Relaxed point defects in AlS (R3m)

Each is one defect in a periodic cell, named by the atoms that it adds and removes. Nearby atoms may have rearranged, and its site needn't be the most stable one. Unless it was free, the lattice is the bulk crystal's, which may come from another functional.

One interstitial Ni atom (Al24NiS24, charge +4), relaxed in r2SCAN+rVV10:
49
Lattice="10.6898 0 0 1.7816 7.2004 7.939 5.3449 -5.1431 7.939" pbc="T T T"
Al 10.691 0.011 2.436
Al 3.589 -0.022 2.455
Al 7.112 -0.008 2.542
S 12.476 -1.037 3.436
S 8.92 -1.036 3.47
S 3.58 2.05 3.453
S 7.128 2.142 3.51
S 10.675 2.05 3.502
S 5.343 -0.995 3.588
Ni 7.133 4.054 5.208
S 5.345 -3.075 6.709
S 8.903 -3.096 6.739
S 12.465 -3.083 6.711
S 3.577 0.029 6.71
S 10.67 0.023 6.699
S 12.461 3.097 6.709
S 7.121 0.005 6.828
S 5.452 3.138 6.768
S 8.796 3.133 6.813
S 7.139 6.08 6.776
Al 10.688 -2.043 7.716
Al 14.255 -2.043 7.725
Al 12.465 1.026 7.722
Al 3.553 4.139 7.705
Al 10.694 4.144 7.746
Al 7.112 -2.091 7.787
Al 5.318 1.01 7.816
Al 8.927 1.003 7.79
Al 7.11 4.146 8.052
Al 10.676 -2.076 10.316
Al 14.284 -2.078 10.33
Al 12.48 1.023 10.325
Al 7.111 -2.085 10.403
Al 10.68 4.106 10.389
Al 14.281 4.1 10.385
Al 5.335 1.033 10.5
Al 8.917 1.033 10.514
Al 7.123 4.11 10.611
S 12.485 3.07 11.365
S 10.781 -0.065 11.467
S 14.174 -0.066 11.492
S 7.13 -0.024 11.457
S 5.305 3.071 11.53
S 8.955 3.076 11.512
S 8.902 1.046 14.653
S 16.018 1.056 14.696
Al 7.126 2.088 15.699
Al 10.68 2.051 15.69
Al 14.256 2.099 15.719

One interstitial Ni atom (Al24NiS24, charge -1, atomic moments summing to 1.1 μB), relaxed in r2SCAN+rVV10:
49
Lattice="10.6898 0 0 1.7816 7.2004 7.939 5.3449 -5.1431 7.939" pbc="T T T"
Al 7.141 -0.017 2.447
Al 10.669 0.005 2.444
Al 3.576 -0.002 2.45
S 5.341 -1.019 3.524
S 8.912 -1.038 3.511
S 12.473 -1.019 3.491
S 7.106 2.048 3.516
S 3.558 2.059 3.498
S 10.697 2.056 3.514
S 7.13 -0.002 6.744
S 10.672 -0.005 6.748
S 5.344 -3.085 6.758
S 8.898 -3.078 6.766
S 12.446 -3.095 6.758
S 3.553 -0.003 6.786
S 5.344 3.095 6.761
S 8.909 3.098 6.756
S 12.48 3.088 6.756
Al 14.238 -2.127 7.812
Al 7.114 -2.041 7.819
Al 10.686 -2.046 7.82
Al 5.399 1.054 7.805
Al 8.901 1.052 7.832
Al 12.407 1.05 7.81
Al 3.568 4.111 7.818
Al 7.138 4.122 7.824
Al 10.694 4.097 7.826
Ni 14.253 -0.008 9.109
Al 14.243 -2.123 10.408
Al 7.118 -2.042 10.389
Al 10.693 -2.043 10.393
Al 5.407 1.056 10.406
Al 8.91 1.054 10.374
Al 12.414 1.055 10.411
Al 7.141 4.123 10.384
Al 10.695 4.097 10.385
Al 14.261 4.113 10.391
S 14.255 0.002 11.433
S 5.349 3.098 11.45
S 8.911 3.096 11.449
S 7.141 -0.003 11.462
S 10.678 -0.002 11.468
S 12.485 3.096 11.459
S 8.903 1.031 14.709
S 12.47 1.034 14.677
S 16.033 1.017 14.693
Al 10.699 2.056 15.737
Al 14.264 2.039 15.763
Al 7.105 2.061 15.758

One interstitial Ni atom (Al24NiS24, charge +1, atomic moments summing to 0.8 μB), loosely relaxed in r2SCAN+rVV10:
49
Lattice="10.6898 0 0 1.7816 7.2004 7.939 5.3449 -5.1431 7.939" pbc="T T T"
Al 3.563 0.002 2.455
Al 7.121 -0.023 2.464
Al 10.69 -0.024 2.461
S 5.337 -1.021 3.524
S 8.907 -1.028 3.519
S 12.478 -1.027 3.518
S 7.119 2.049 3.497
S 10.697 2.045 3.501
S 3.56 2.055 3.52
S 8.906 -3.082 6.748
S 8.905 3.099 6.739
S 5.349 -3.097 6.769
S 12.464 -3.096 6.776
S 3.562 -0.001 6.775
S 7.133 0.002 6.764
S 10.682 0.002 6.769
S 5.351 3.098 6.775
S 12.467 3.097 6.769
Al 7.134 -2.063 7.812
Al 10.674 -2.063 7.814
Al 14.253 -2.105 7.764
Al 5.381 1.051 7.763
Al 8.906 1.056 7.805
Al 12.434 1.053 7.767
Al 3.562 4.128 7.816
Al 7.143 4.134 7.81
Al 10.672 4.122 7.81
Ni 14.257 -0.007 9.106
Al 7.134 -2.064 10.394
Al 10.675 -2.063 10.395
Al 14.254 -2.105 10.449
Al 5.383 1.052 10.447
Al 8.905 1.057 10.398
Al 12.435 1.053 10.447
Al 7.143 4.134 10.404
Al 10.672 4.123 10.406
Al 14.252 4.126 10.397
S 7.135 0 11.441
S 10.679 0.001 11.439
S 14.254 -0.001 11.436
S 5.351 3.097 11.437
S 12.469 3.096 11.444
S 8.905 3.095 11.466
S 8.909 1.026 14.689
S 12.469 1.032 14.683
S 16.029 1.026 14.689
Al 7.126 2.032 15.744
Al 10.688 2.06 15.736
Al 14.246 2.033 15.75

One interstitial Ni atom (Al48NiS48, charge +2), relaxed in r2SCAN+rVV10:
97
Lattice="-3.5633 10.2863 7.939 10.6898 2.0573 -7.939 -5.3449 11.3149 -7.939" pbc="T T T"
Al 5.344 13.377 -13.416
S 3.568 12.334 -12.368
S 5.359 7.179 -9.084
S -0.017 10.283 -9.085
S 3.564 10.283 -9.054
S 7.151 10.282 -9.083
S -1.789 13.376 -9.133
S 1.774 13.389 -9.088
S 5.358 13.387 -9.082
S 0.004 16.465 -9.121
S 3.567 16.462 -9.128
S 1.787 19.541 -9.119
Al 8.916 5.139 -8.069
Al 3.568 8.16 -8.126
Al 7.165 8.204 -8.058
Al -1.825 11.34 -8.065
Al 1.725 11.349 -8.125
Al 5.404 11.344 -8.128
Al -0.042 14.424 -8.064
Al 3.562 14.435 -8.058
Al 1.786 17.486 -8.068
Ni 3.567 10.281 -6.772
Al 7.131 2.053 -5.471
Al 1.785 5.087 -5.479
Al 5.351 5.085 -5.479
Al 8.914 5.14 -5.475
Al -3.562 8.228 -5.474
Al -0.032 8.211 -5.481
Al 7.166 8.204 -5.484
Al -1.824 11.341 -5.479
Al -3.57 14.405 -5.478
Al -0.042 14.423 -5.479
Al 3.561 14.435 -5.484
Al -1.785 17.484 -5.476
Al 1.784 17.486 -5.473
Al 0.007 20.569 -5.48
Al 3.569 8.159 -5.415
Al 1.727 11.349 -5.414
Al 5.405 11.344 -5.417
S 1.774 7.18 -4.461
S 5.36 7.178 -4.459
S -0.018 10.285 -4.456
S 3.567 10.282 -4.489
S 7.152 10.283 -4.462
S 1.773 13.389 -4.454
S 5.358 13.387 -4.463
S 3.567 4.099 -4.414
S 7.137 4.105 -4.42
S -1.787 7.194 -4.413
S -3.572 10.283 -4.424
S -5.345 13.369 -4.427
S -1.791 13.378 -4.413
S -3.56 16.46 -4.426
S 0 16.466 -4.423
S 3.564 16.463 -4.412
S -1.771 19.545 -4.428
S 1.781 19.544 -4.423
S 0 2.054 -1.184
S -1.772 5.137 -1.192
S 1.784 5.143 -1.183
S 0.016 8.224 -1.185
S 3.57 8.231 -1.18
S -1.768 11.314 -1.195
S 1.796 11.305 -1.181
S 5.345 11.307 -1.181
S -3.563 14.4 -1.197
S 0.006 14.387 -1.196
S 3.574 14.389 -1.185
S -5.348 17.479 -1.186
S -7.132 20.565 -1.182
S -1.789 17.466 -1.141
Al 1.776 3.088 -0.132
Al 0.007 6.165 -0.13
Al 3.561 6.168 -0.135
Al -1.73 9.277 -0.126
Al 1.79 9.252 -0.128
Al 5.354 9.251 -0.137
Al 0.012 12.335 -0.135
Al 3.571 12.339 -0.128
Al -3.515 12.367 -0.128
Al -5.34 15.424 -0.129
Al -1.778 15.373 -0.126
Al 1.788 15.373 -0.124
Al -7.125 18.512 -0.129
Al -3.595 18.496 -0.117
Al 0.005 6.167 2.464
Al -1.73 9.278 2.458
Al 1.788 9.255 2.468
Al 0.012 12.335 2.463
Al -3.515 12.367 2.459
Al -5.341 15.425 2.468
S -1.772 5.137 3.527
S 0.014 8.224 3.518
S -1.769 11.316 3.524
S 1.79 11.309 3.512
S -3.564 14.4 3.53
Al -3.563 10.29 7.803

One interstitial Ni atom (Al48NiS48), relaxed in r2SCAN+rVV10:
97
Lattice="-3.5633 10.2863 7.939 10.6898 2.0573 -7.939 -5.3449 11.3149 -7.939" pbc="T T T"
Al 5.345 13.373 -13.418
S 3.563 12.341 -12.373
S 5.356 7.197 -9.122
S -0.002 10.281 -9.121
S 3.564 10.284 -9.091
S 7.132 10.282 -9.123
S -1.779 13.374 -9.108
S 1.787 13.382 -9.124
S 5.342 13.379 -9.124
S -0.001 16.461 -9.111
S 3.565 16.457 -9.104
S 1.784 19.545 -9.107
Al 8.906 5.146 -8.067
Al 3.568 8.172 -8.07
Al 7.121 8.234 -8.059
Al -1.777 11.315 -8.065
Al 1.742 11.344 -8.076
Al 5.394 11.344 -8.069
Al 0.005 14.402 -8.065
Al 3.565 14.397 -8.06
Al 1.781 17.487 -8.065
Ni 3.578 10.294 -6.772
Al 7.126 2.057 -5.478
Al 1.78 5.148 -5.483
Al 5.347 5.15 -5.483
Al 8.905 5.144 -5.481
Al -3.561 8.234 -5.479
Al 0.005 8.233 -5.486
Al 3.566 8.173 -5.474
Al 7.12 8.23 -5.485
Al -1.777 11.314 -5.483
Al 1.741 11.343 -5.474
Al 5.393 11.342 -5.468
Al -3.562 14.402 -5.48
Al 0.005 14.401 -5.482
Al 3.562 14.397 -5.484
Al -1.781 17.49 -5.479
Al 1.781 17.488 -5.479
Al 0 20.574 -5.485
S 3.563 10.283 -4.452
S 3.564 4.118 -4.442
S 7.124 4.113 -4.437
S -1.779 7.204 -4.439
S 1.774 7.2 -4.424
S 5.353 7.2 -4.419
S -3.563 10.291 -4.435
S -0.002 10.282 -4.425
S 7.13 10.278 -4.419
S -5.346 13.374 -4.439
S -1.779 13.373 -4.44
S 1.785 13.38 -4.422
S 5.341 13.38 -4.422
S -3.564 16.461 -4.438
S -0.002 16.46 -4.436
S 3.564 16.458 -4.44
S -1.779 19.548 -4.433
S 1.78 19.548 -4.438
S -0.001 2.06 -1.17
S -1.785 5.147 -1.168
S 1.78 5.146 -1.17
S -0.001 8.233 -1.171
S 3.562 8.234 -1.177
S -1.786 11.315 -1.165
S 1.782 11.315 -1.176
S 5.342 11.315 -1.176
S -3.561 14.4 -1.171
S -0.002 14.403 -1.169
S 3.563 14.399 -1.171
S -5.342 17.489 -1.167
S -1.788 17.487 -1.183
S -7.126 20.577 -1.172
Al 1.783 3.087 -0.128
Al -0.002 6.175 -0.127
Al 3.563 6.176 -0.13
Al -1.786 9.256 -0.122
Al 1.78 9.259 -0.127
Al 5.345 9.259 -0.131
Al -3.571 12.343 -0.123
Al -0.001 12.344 -0.129
Al 3.562 12.343 -0.127
Al -5.342 15.431 -0.126
Al -1.783 15.435 -0.125
Al 1.782 15.431 -0.125
Al -7.124 18.52 -0.126
Al -3.558 18.518 -0.121
Al -0.002 6.173 2.459
Al -1.787 9.253 2.458
Al 1.782 9.258 2.462
Al -3.569 12.343 2.457
Al -0.002 12.345 2.458
Al -5.341 15.431 2.46
S -1.785 5.145 3.499
S 0 8.231 3.504
S -1.784 11.313 3.497
S 1.78 11.316 3.503
S -3.561 14.4 3.504
Al -3.564 10.287 7.809
